Relaxed structures: I4/mmm In(001) on C2/m Pt3Si(110)

12 cells of In(001) on 5 of Pt3Si(110), with [110] along [1-1-2]; the film is strained by +0.7% and −1.7% in the plane and +1.6% along its normal. The learned potential PET-MAD placed the film on the substrate, for up to three pairs of terminations. DFT then relaxed up to 6 Å on each side of the interface, with the rest of the substrate held and the rest of the film rigid, and the same atoms of each slab alone.

The interface (In60Pt90Si30), relaxed in r2SCAN+rVV10:
180
Lattice="-8.0037 4.8232 0 -10.9049 -9.6463 0 0 0 38.4" pbc="T T F"
Pt -10.534 -8.344 7.571
Pt -13.155 -3.521 7.571
Pt -7.772 -3.521 7.571
Pt -10.394 1.302 7.571
Pt -5.011 1.302 7.571
Pt -13.267 -7.675 7.749
Pt -15.888 -2.852 7.749
Pt -10.506 -2.852 7.749
Pt -5.123 -2.852 7.749
Pt -7.745 1.971 7.749
Si -17.5 -5.594 7.754
Si -12.117 -5.594 7.754
Si -6.735 -5.594 7.754
Pt -15.146 -5.549 7.814
Pt -9.764 -5.549 7.814
Si -9.356 -0.771 7.754
Si -3.973 -0.771 7.754
Pt -12.385 -0.726 7.814
Pt -7.003 -0.726 7.814
Pt -1.62 -0.726 7.814
Si -14.472 -7.009 9.699
Si -9.09 -7.009 9.699
Si -11.711 -2.186 9.699
Si -6.329 -2.186 9.699
Si -8.95 2.638 9.699
Pt -11.418 -6.957 9.817
Pt -14.039 -2.134 9.817
Pt -8.657 -2.134 9.817
Pt -3.274 -2.134 9.817
Pt -5.895 2.689 9.817
Pt -18.727 -4.885 9.904
Pt -13.345 -4.885 9.904
Pt -7.963 -4.885 9.904
Pt -10.584 -0.062 9.904
Pt -5.201 -0.062 9.904
Pt -16.024 -4.27 10.279
Pt -10.642 -4.269 10.279
Pt -5.26 -4.269 10.279
Pt -7.881 0.554 10.279
Pt -2.498 0.554 10.279
Pt -13.395 -6.774 11.921
Pt -8.012 -6.774 11.921
Pt -10.633 -1.951 11.921
Pt -5.251 -1.951 11.921
Pt -7.872 2.872 11.921
Pt -16.077 -6.19 12.336
Pt -10.695 -6.189 12.336
Pt -13.316 -1.366 12.336
Pt -7.934 -1.366 12.336
Pt -2.551 -1.366 12.336
Pt -17.959 -4.039 12.388
Si -14.92 -4.048 12.4
Pt -12.576 -4.039 12.388
Si -9.538 -4.048 12.4
Pt -7.194 -4.039 12.388
Si -12.159 0.775 12.4
Pt -9.815 0.784 12.388
Si -6.777 0.775 12.4
Pt -4.433 0.784 12.388
Si -1.394 0.775 12.4
Si -17.234 -5.439 14.342
Si -11.852 -5.439 14.342
Si -6.469 -5.439 14.342
Si -9.091 -0.616 14.342
Si -3.708 -0.616 14.342
Pt -14.196 -5.448 14.355
Pt -8.813 -5.448 14.355
Pt -16.077 -3.297 14.406
Pt -10.695 -3.297 14.406
Pt -5.313 -3.297 14.406
Pt -11.435 -0.624 14.355
Pt -6.052 -0.624 14.355
Pt -7.934 1.526 14.406
Pt -2.551 1.526 14.406
Pt -8.674 4.199 14.355
Pt -10.743 -7.529 14.816
Pt -13.383 -2.686 14.82
Pt -7.998 -2.701 14.829
Pt -10.612 2.127 14.827
Pt -5.238 2.138 14.834
Pt -16.16 -5.234 16.534
Pt -10.758 -5.211 16.524
Pt -7.999 -0.396 16.509
Pt -13.397 -0.388 16.551
Pt -2.603 -0.369 16.566
Pt -12.769 -7.256 16.822
Pt -13.429 -4.608 16.802
Pt -5.266 0.232 16.827
Pt -10.814 -9.438 16.855
Pt -8.076 -4.613 16.853
Pt -15.376 -2.481 16.948
Pt -10.04 -2.485 16.93
Pt -4.602 -2.458 16.87
Pt -10.677 0.186 16.852
Si -9.708 -7.298 17.034
Si -6.934 -2.483 17.025
Si -9.586 2.344 17.035
Pt -7.258 2.338 16.969
Si -12.36 -2.47 17.054
Si -4.194 2.355 17.11
Si -12.31 -8.689 18.651
Si -14.63 -4.012 18.75
Si -12.098 0.822 18.687
Si -9.364 -3.892 18.805
Si -6.517 0.786 18.781
Pt -11.703 -3.983 19.026
Pt -6.39 -3.982 19.048
Pt -16.968 -3.945 18.982
Pt -8.225 -1.809 19.028
Pt -8.849 0.91 18.983
Pt -10.987 -6.708 19.081
Pt -2.88 -1.922 19.076
Pt -13.621 -1.84 19.116
Pt -5.543 2.962 19.133
Pt -13.703 -6.116 19.231
Pt -3.686 0.768 19.207
Pt -8.31 -5.936 19.334
Pt -5.542 -1.284 19.269
Pt -10.86 -1.076 19.419
Pt -8.207 3.861 19.374
In -10.558 -8.555 21.2
In -10.494 1.092 21.209
In -15.474 -2.966 21.271
In -2.407 -0.456 21.337
In -7.415 2.192 21.312
In -14.989 -7.142 21.4
In -12.047 -5.566 21.38
In -12.255 -2.41 21.38
In -5.66 -4.049 21.597
In -9.111 -1.844 21.568
In -8.78 -4.983 21.78
In -6.024 -0.754 21.775
In -16.877 -5.358 23.374
In -12.825 -7.755 23.602
In -13.942 -4.549 23.613
In -4.054 -2.116 23.681
In -8.37 0.375 23.657
In -9.753 -7.04 23.817
In -10.764 -3.764 23.772
In -14.54 -1.324 23.818
In -11.437 -0.523 23.76
In -8.973 3.552 23.84
In -7.38 -2.862 23.916
In -5.078 1.15 23.92
In -10.835 -8.943 26.096
In -14.837 -6.532 26.096
In -11.686 -5.728 26.096
In -8.534 -4.924 26.096
In -5.383 -4.12 26.096
In -15.688 -3.316 26.096
In -12.536 -2.512 26.096
In -9.385 -1.709 26.096
In -6.234 -0.905 26.096
In -3.082 -0.101 26.096
In -10.235 1.507 26.096
In -7.084 2.311 26.096
In -12.835 -7.745 28.456
In -9.684 -6.941 28.456
In -16.837 -5.333 28.456
In -13.686 -4.53 28.456
In -10.534 -3.726 28.456
In -7.383 -2.922 28.456
In -4.232 -2.118 28.456
In -14.536 -1.314 28.456
In -11.385 -0.51 28.456
In -8.233 0.293 28.456
In -5.082 1.097 28.456
In -9.084 3.509 28.456
In -10.834 -8.945 30.834
In -14.836 -6.534 30.834
In -11.685 -5.73 30.834
In -8.533 -4.926 30.834
In -5.382 -4.122 30.834
In -15.687 -3.318 30.834
In -12.535 -2.514 30.834
In -9.384 -1.711 30.834
In -6.232 -0.907 30.834
In -3.081 -0.103 30.834
In -10.234 1.505 30.834
In -7.083 2.309 30.834

The strained slab of I4/mmm In(001) alone (In60), relaxed in r2SCAN+rVV10:
60
Lattice="-8.0037 4.8232 0 -10.9049 -9.6463 0 0 0 23.04" pbc="T T F"
In -10.875 -8.918 6.728
In -14.877 -6.506 6.728
In -11.726 -5.703 6.728
In -8.574 -4.899 6.728
In -5.423 -4.095 6.728
In -15.727 -3.291 6.728
In -12.576 -2.487 6.728
In -9.425 -1.683 6.728
In -6.273 -0.879 6.728
In -3.122 -0.076 6.728
In -10.275 1.532 6.728
In -7.124 2.336 6.728
In -12.876 -7.714 9.102
In -9.725 -6.91 9.102
In -16.878 -5.303 9.102
In -13.727 -4.499 9.102
In -10.575 -3.695 9.102
In -7.424 -2.891 9.102
In -4.273 -2.087 9.102
In -14.577 -1.283 9.102
In -11.426 -0.479 9.102
In -8.274 0.325 9.102
In -5.123 1.128 9.102
In -9.125 3.54 9.102
In -10.875 -8.919 11.52
In -14.877 -6.507 11.52
In -11.726 -5.703 11.52
In -8.574 -4.9 11.52
In -5.423 -4.096 11.52
In -15.728 -3.292 11.52
In -12.576 -2.488 11.52
In -9.425 -1.684 11.52
In -6.273 -0.88 11.52
In -3.122 -0.076 11.52
In -10.275 1.531 11.52
In -7.124 2.335 11.52
In -12.875 -7.721 13.88
In -9.724 -6.917 13.88
In -16.877 -5.309 13.88
In -13.726 -4.505 13.88
In -10.574 -3.701 13.88
In -7.423 -2.897 13.88
In -4.271 -2.094 13.88
In -14.576 -1.29 13.88
In -11.425 -0.486 13.88
In -8.273 0.318 13.88
In -5.122 1.122 13.88
In -9.124 3.534 13.88
In -10.874 -8.921 16.258
In -14.876 -6.509 16.258
In -11.725 -5.705 16.258
In -8.573 -4.901 16.258
In -5.422 -4.098 16.258
In -15.726 -3.294 16.258
In -12.575 -2.49 16.258
In -9.424 -1.686 16.258
In -6.272 -0.882 16.258
In -3.121 -0.078 16.258
In -10.274 1.529 16.258
In -7.123 2.333 16.258

The interface (In60Pt90Si30), relaxed in r2SCAN+rVV10:
180
Lattice="-8.0037 4.8232 0 -10.9049 -9.6463 0 0 0 38.4" pbc="T T F"
Si -14.689 -7 7.608
Pt -11.602 -7.021 7.608
Si -9.307 -7 7.608
Pt -14.224 -2.197 7.608
Si -11.928 -2.177 7.608
Pt -8.841 -2.197 7.608
Si -6.546 -2.176 7.608
Pt -3.459 -2.197 7.608
Si -9.167 2.647 7.608
Pt -6.08 2.626 7.608
Pt -13.606 -4.898 7.762
Pt -8.224 -4.898 7.762
Pt -16.287 -4.3 7.843
Pt -10.905 -4.3 7.843
Pt -5.522 -4.3 7.843
Pt -10.845 -0.074 7.762
Pt -5.463 -0.074 7.762
Pt -8.144 0.523 7.843
Pt -2.761 0.523 7.843
Pt -8.084 4.749 7.762
Pt -13.409 -6.845 9.723
Pt -8.027 -6.845 9.723
Pt -10.648 -2.022 9.723
Pt -5.265 -2.022 9.723
Pt -7.886 2.802 9.723
Si -14.912 -4.108 9.83
Si -9.529 -4.108 9.83
Si -12.15 0.715 9.83
Si -6.768 0.715 9.83
Si -1.385 0.715 9.83
Pt -16.116 -6.146 10.089
Pt -10.733 -6.146 10.089
Pt -13.354 -1.322 10.089
Pt -7.972 -1.322 10.089
Pt -2.59 -1.322 10.089
Pt -9.983 -8.825 10.189
Pt -12.604 -4.002 10.189
Pt -7.222 -4.002 10.189
Pt -9.843 0.821 10.189
Pt -4.461 0.821 10.189
Si -17.234 -5.439 12.067
Pt -14.196 -5.448 12.08
Si -11.852 -5.439 12.067
Pt -8.813 -5.448 12.08
Si -6.469 -5.439 12.067
Pt -16.077 -3.297 12.131
Pt -10.695 -3.297 12.131
Pt -5.313 -3.297 12.131
Pt -11.435 -0.624 12.08
Si -9.091 -0.616 12.067
Pt -6.052 -0.624 12.08
Si -3.708 -0.616 12.067
Pt -7.934 1.526 12.131
Pt -2.551 1.526 12.131
Pt -8.674 4.199 12.08
Pt -10.765 -7.548 12.541
Pt -13.386 -2.725 12.541
Pt -8.004 -2.725 12.541
Pt -10.625 2.098 12.541
Pt -5.242 2.098 12.541
Pt -16.147 -5.207 14.217
Pt -10.765 -5.207 14.217
Pt -13.386 -0.384 14.217
Pt -8.004 -0.384 14.217
Pt -2.621 -0.384 14.217
Pt -10.828 -9.42 14.614
Si -9.641 -7.309 14.619
Pt -13.442 -4.589 14.583
Pt -8.074 -4.598 14.627
Si -12.219 -2.472 14.58
Si -6.867 -2.48 14.601
Pt -10.693 0.228 14.598
Pt -5.319 0.222 14.63
Si -4.077 2.325 14.572
Si -9.489 2.355 14.607
Pt -12.661 -7.317 14.677
Pt -15.321 -2.474 14.671
Pt -9.902 -2.486 14.691
Pt -4.542 -2.47 14.681
Pt -7.163 2.341 14.675
Pt -16.905 -3.871 16.636
Pt -11.558 -3.869 16.595
Pt -6.148 -3.848 16.595
Pt -8.799 0.951 16.579
Pt -3.411 0.958 16.599
Pt -10.822 -6.587 16.714
Si -14.568 -3.832 16.666
Pt -13.452 -1.732 16.715
Pt -8.053 -1.748 16.736
Pt -2.691 -1.728 16.724
Si -11.82 1.001 16.712
Pt -5.291 3.062 16.683
Si -11.984 -8.651 16.797
Si -9.205 -3.843 16.768
Si -6.456 0.988 16.763
Pt -13.553 -5.953 16.94
Pt -8.182 -5.972 17.014
Pt -10.814 -1.124 16.971
Pt -5.414 -1.116 17.047
Pt -8.049 3.708 16.978
Si -6.426 3.869 18.735
Si -12.158 -5.676 18.81
Si -14.59 -1.04 18.826
Si -9.3 -0.849 18.764
Pt -7.765 -3.804 18.875
Pt -13.226 -3.605 18.931
Si -3.966 -0.988 18.928
Pt -5.029 1.132 18.94
Pt -10.439 1.2 18.893
Pt -10.547 -8.573 18.955
Pt -10.431 -3.013 19.045
Pt -7.721 1.851 19.008
Pt -13.213 -7.836 19.115
Pt -5.123 -3.065 19.153
Pt -15.916 -2.984 19.169
Pt -15.098 -5.774 19.268
Pt -9.908 -5.814 19.267
Pt -1.688 -0.968 19.292
Pt -7.079 -1.033 19.38
Pt -12.326 -0.95 19.376
In -11.425 -7.169 21.214
In -8.693 -2.634 21.164
In -11.925 -3.034 21.316
In -6.851 0.983 21.335
In -7.68 4.222 21.264
In -8.354 -6.064 21.433
In -14.847 -4.129 21.366
In -3.891 2.106 21.352
In -10.37 0.537 21.47
In -5.522 -4.839 21.562
In -5.606 -1.842 21.58
In -2.681 -1.013 21.78
In -16.544 -6.031 23.543
In -10.398 -4.672 23.496
In -13.339 -5.511 23.604
In -8.232 -0.669 23.604
In -9.563 -7.863 23.704
In -7.388 -3.774 23.765
In -14.393 -2.26 23.771
In -11.308 -1.435 23.803
In -5.021 0.335 23.767
In -1.802 1.042 23.774
In -8.727 2.511 23.778
In -4.025 -3.062 23.888
In -11.527 -6.66 26.072
In -8.375 -5.856 26.072
In -15.528 -4.249 26.072
In -12.377 -3.445 26.072
In -9.226 -2.641 26.072
In -6.074 -1.837 26.072
In -2.923 -1.033 26.072
In -13.227 -0.229 26.072
In -10.076 0.575 26.072
In -6.925 1.378 26.072
In -3.773 2.182 26.072
In -7.775 4.594 26.072
In -9.525 -7.873 28.432
In -13.527 -5.462 28.432
In -10.375 -4.658 28.432
In -7.224 -3.854 28.432
In -4.072 -3.05 28.432
In -14.377 -2.246 28.432
In -11.226 -1.443 28.432
In -8.074 -0.639 28.432
In -4.923 0.165 28.432
In -1.771 0.969 28.432
In -8.925 2.577 28.432
In -5.773 3.381 28.432
In -11.525 -6.662 30.811
In -8.374 -5.858 30.811
In -15.527 -4.25 30.811
In -12.376 -3.447 30.811
In -9.224 -2.643 30.811
In -6.073 -1.839 30.811
In -2.921 -1.035 30.811
In -13.226 -0.231 30.811
In -10.075 0.573 30.811
In -6.923 1.377 30.811
In -3.772 2.18 30.811
In -7.774 4.592 30.811
